Relaxed surfaces of CuAlO2 (R-3m)

Miller indices refer to the conventional cell with roughly a = 2.8 Å, c = 16.9 Å. A slab's termination, or an adsorbate's site, needn't be the most stable one. Unless it was free, the lattice is the bulk crystal's, which may come from another functional.

A (01-12) slab (7 Al, 7 Cu and 14 O atoms), relaxed in PBEsol:
28
Lattice="2.8497 0 0 0 5.8694 0 0 0 29.3917" pbc="T T F"
O 0 2.753 7.1
Cu 0 4.521 7.632
Al 1.425 1.787 7.679
O 0 0.479 8.017
O 1.425 2.031 9.509
Al 0 0.857 9.949
Cu 1.425 3.814 9.988
O 1.425 5.59 10.463
O 0 1.324 11.812
Al 1.425 0.178 12.33
Cu 0 3.104 12.328
O 0 4.884 12.841
O 1.425 0.633 14.181
Cu 1.425 2.41 14.696
Al 0 5.345 14.696
O 1.425 4.188 15.211
O 0 5.806 16.55
Cu 0 1.717 17.063
Al 1.425 4.643 17.062
O 0 3.497 17.579
O 1.425 5.101 18.929
Cu 1.425 1.007 19.404
Al 0 3.964 19.443
O 1.425 2.79 19.882
O 0 4.342 21.375
Al 1.425 3.034 21.713
Cu 0 0.3 21.759
O 0 2.068 22.292
